Relaxed structures: Cmcm YGe(111) on P-4m2 Ga2AsP(100) [zincblende (110)]

2 cells of YGe(111) on 3 of Ga2AsP(100), with [11-2] along [011]; the film is strained by +4.0% and −2.5% in the plane and +0.0% along its normal. The learned potential PET-MAD placed the film on the substrate, for up to three pairs of terminations. DFT then relaxed up to 6 Å on each side of the interface, with the rest of the substrate held and the rest of the film rigid, and the same atoms of each slab alone.

The interface (18 As, 36 Ga, 20 Ge, 18 P and 20 Y atoms), relaxed in r2SCAN+rVV10:
112
Lattice="3.9122 5.5611 0 -7.8245 5.5611 0 0 0 50.4" pbc="T T F"
As 0 0.17 7.193
As -3.912 5.731 7.193
As 0 5.731 7.193
Ga -5.869 4.547 7.928
Ga -1.956 4.547 7.928
Ga 1.956 4.547 7.928
Ga 0.007 1.435 9.315
Ga -3.906 6.996 9.315
Ga 0.007 6.996 9.315
P -1.951 2.784 9.462
P -5.863 8.345 9.462
P -1.951 8.345 9.462
As 0.004 0.038 11.354
Ga -1.952 4.15 11.412
Ga 1.96 4.15 11.412
As -3.908 5.599 11.354
As 0.004 5.599 11.354
Ga -1.952 9.711 11.412
Ga 0 1.439 13.339
P -1.956 2.781 13.339
P 1.956 2.781 13.339
Ga -3.912 7 13.339
Ga 0 7 13.339
P -1.956 8.342 13.339
As 0 0 15.296
Ga -1.956 4.122 15.296
Ga 1.956 4.122 15.296
As -3.912 5.561 15.296
As 0 5.561 15.296
Ga -1.956 9.683 15.296
Ga 0 1.439 17.252
P -1.956 2.781 17.252
P 1.956 2.781 17.252
Ga -3.912 7 17.252
Ga 0 7 17.252
P -1.956 8.342 17.252
As 0 0 19.208
Ga -1.956 4.122 19.208
Ga 1.956 4.122 19.208
As -3.912 5.561 19.208
As 0 5.561 19.208
Ga -1.956 9.683 19.208
Ga 0 1.439 21.164
P -1.956 2.781 21.164
P 1.956 2.781 21.164
Ga -3.912 7 21.164
Ga 0 7 21.164
P -1.956 8.342 21.164
As 0 0 23.12
Ga -1.956 4.122 23.12
Ga 1.956 4.122 23.12
As -3.912 5.561 23.12
As 0 5.561 23.12
Ga -1.956 9.683 23.12
P -1.98 8.304 25.044
Ga 0.012 1.476 25.055
P -1.957 2.788 25.082
P 1.964 2.811 25.074
Ga -3.939 6.984 25.075
Ga -0.003 6.997 25.093
As 0.027 0.049 26.998
Ga 2.006 4.18 27.02
As -3.975 5.463 26.981
Ga -2.047 9.614 26.994
Ga -1.96 4.117 27.051
As 0.001 5.569 27.081
Ga 0.106 1.536 28.889
P 2.042 2.932 28.976
Ga -4.066 6.672 29.047
Ga -0.072 7.107 28.974
P -2.152 8.31 28.964
P -1.899 2.842 29.055
Y 0.527 4.102 31.057
Y -5.235 4.287 31.113
Ge -6.926 6.687 31.19
Ge -0.793 6.713 31.336
Y -4.053 7.616 31.716
Y -2.045 1.994 31.753
Ge -2.436 4.964 32.01
Ge 3.385 4.888 32.087
Ge -0.767 4.018 33.837
Ge -2.681 9.592 33.861
Y 0.764 1.417 34.03
Y -1.185 7.001 34.073
Y 2.005 4.75 34.681
Y -3.846 4.785 34.653
Ge -2.311 2.159 34.772
Ge -4.29 7.722 34.764
Ge -0.56 1.263 36.657
Ge -2.516 6.824 36.657
Y -0.99 4.206 36.81
Y -2.946 9.767 36.81
Y -5.623 7.572 37.447
Y 0.245 7.572 37.447
Ge -4.099 4.956 37.599
Ge 1.769 4.956 37.599
Ge -2.326 4.075 39.466
Ge -4.282 9.636 39.466
Y -0.822 1.454 39.619
Y -2.778 7.015 39.619
Y -5.43 4.81 40.237
Y 0.438 4.81 40.237
Ge -5.86 7.754 40.362
Ge 0.008 7.754 40.362
Y -2.547 4.282 42.383
Ge -4.141 6.847 42.423
Ge 1.727 6.847 42.423
Y -4.503 9.844 42.383
Y 0.725 1.984 42.974
Y -1.231 7.545 42.974
Ge -5.558 4.868 43.215
Ge 0.31 4.868 43.215

The strained slab of Cmcm YGe(111) alone (20 Ge and 20 Y atoms), relaxed in r2SCAN+rVV10:
40
Lattice="3.9122 5.5611 0 -7.8245 5.5611 0 0 0 25.6" pbc="T T F"
Ge 0.861 1.38 6.707
Ge -1.095 6.941 6.707
Y -5.425 4.289 6.957
Y 0.444 4.289 6.957
Ge -2.511 4.966 7.452
Ge 3.357 4.966 7.452
Y -2.138 1.989 7.56
Y -4.094 7.55 7.56
Ge -0.732 4.043 9.582
Ge -2.688 9.604 9.582
Y 0.764 1.416 9.676
Y -1.192 6.977 9.676
Y -3.836 4.779 10.291
Y 2.033 4.779 10.291
Ge -2.335 2.151 10.472
Ge -4.291 7.712 10.472
Ge -0.572 1.264 12.329
Ge -2.528 6.826 12.329
Y -1.002 4.208 12.482
Y -2.958 9.769 12.482
Y -5.636 7.573 13.119
Y 0.233 7.573 13.119
Ge -4.112 4.957 13.271
Ge 1.757 4.957 13.271
Ge -2.338 4.077 15.138
Ge -4.295 9.638 15.138
Y -0.834 1.455 15.291
Y -2.79 7.016 15.291
Y -5.442 4.812 15.908
Y 0.426 4.812 15.908
Ge -5.873 7.755 16.034
Ge -0.004 7.755 16.034
Y -2.559 4.284 18.055
Ge -4.153 6.849 18.094
Ge 1.715 6.849 18.094
Y -4.516 9.845 18.055
Y 0.713 1.986 18.645
Y -1.244 7.547 18.645
Ge -5.571 4.87 18.887
Ge 0.298 4.869 18.887

The interface (18 As, 36 Ga, 20 Ge, 18 P and 20 Y atoms), relaxed in r2SCAN+rVV10:
112
Lattice="3.9122 5.5611 0 -7.8245 5.5611 0 0 0 50.4" pbc="T T F"
P -1.956 2.947 7.229
P 1.956 2.947 7.229
P -1.956 8.508 7.229
Ga -0.001 1.808 7.771
Ga -3.914 7.369 7.771
Ga -0.001 7.369 7.771
Ga -1.951 4.116 9.297
Ga 1.961 4.116 9.297
As -3.907 5.553 9.341
As 0.005 5.552 9.341
Ga -1.951 9.678 9.297
As -3.907 11.114 9.341
Ga 0.002 1.443 11.312
P -1.955 2.796 11.298
P 1.958 2.796 11.298
Ga -3.91 7.005 11.312
Ga 0.002 7.005 11.312
P -1.955 8.357 11.298
As 0 0 13.259
Ga -1.956 4.122 13.259
Ga 1.956 4.122 13.259
As -3.912 5.561 13.259
As 0 5.561 13.259
Ga -1.956 9.683 13.259
Ga 0 1.439 15.215
P -1.956 2.781 15.215
P 1.956 2.781 15.215
Ga -3.912 7 15.215
Ga 0 7 15.215
P -1.956 8.342 15.215
As 0 0 17.171
Ga -1.956 4.122 17.171
Ga 1.956 4.122 17.171
As -3.912 5.561 17.171
As 0 5.561 17.171
Ga -1.956 9.683 17.171
Ga 0 1.439 19.127
P -1.956 2.781 19.127
P 1.956 2.781 19.127
Ga -3.912 7 19.127
Ga 0 7 19.127
P -1.956 8.342 19.127
As 0 0 21.083
Ga -1.956 4.122 21.083
Ga 1.956 4.122 21.083
As -3.912 5.561 21.083
As 0 5.561 21.083
Ga -1.956 9.683 21.083
Ga 0 1.439 23.04
P -1.956 2.781 23.04
P 1.956 2.781 23.04
Ga -3.912 7 23.04
Ga 0 7 23.04
P -1.956 8.342 23.04
Ga 1.927 4.112 24.984
Ga -1.939 4.172 24.958
As 3.888 5.526 24.977
As -3.915 5.571 25.013
As 0.012 5.605 25.016
Ga -1.959 9.684 25.002
Ga -0.089 1.382 26.933
P -1.925 2.848 26.896
P -5.932 8.248 26.878
Ga -3.921 7.001 26.987
Ga 0.056 7.08 26.968
P -1.956 8.352 26.976
Ga -1.837 4.255 28.773
Ga 1.792 3.744 28.947
Ga -5.938 4.224 28.859
As 3.68 5.504 28.914
As 0.135 5.726 28.949
As -3.866 5.656 29.035
Y 0.673 1.439 31.12
Ge -1.067 3.818 31.1
Y -1.427 6.814 31.092
Ge -2.748 9.416 31.251
Y 1.837 4.758 31.623
Y -3.991 4.684 31.756
Ge -4.361 7.67 32.006
Ge -2.459 2.025 32.065
Ge -0.703 1.168 33.825
Ge -2.696 6.719 33.825
Y -1.167 4.115 33.975
Y -3.118 9.706 34.019
Y -5.78 7.489 34.623
Ge -4.25 4.86 34.748
Ge 1.599 4.862 34.716
Y 0.074 7.452 34.651
Ge -2.491 3.965 36.622
Ge -4.447 9.526 36.622
Y -0.965 1.347 36.775
Y -2.921 6.908 36.775
Y -5.598 4.713 37.412
Y 0.27 4.713 37.412
Ge -6.03 7.658 37.564
Ge -0.162 7.658 37.564
Ge -4.257 6.777 39.431
Ge 1.611 6.777 39.431
Y -2.753 4.155 39.584
Y -4.709 9.716 39.584
Y 0.463 1.951 40.202
Y -1.493 7.512 40.202
Ge -5.835 4.894 40.327
Ge 0.033 4.894 40.327
Y -4.478 6.984 42.348
Y 1.39 6.984 42.348
Ge -4.116 3.988 42.388
Ge 1.752 3.988 42.388
Y -1.206 4.686 42.939
Y -3.162 10.247 42.939
Ge 0.335 2.009 43.18
Ge -1.621 7.57 43.18
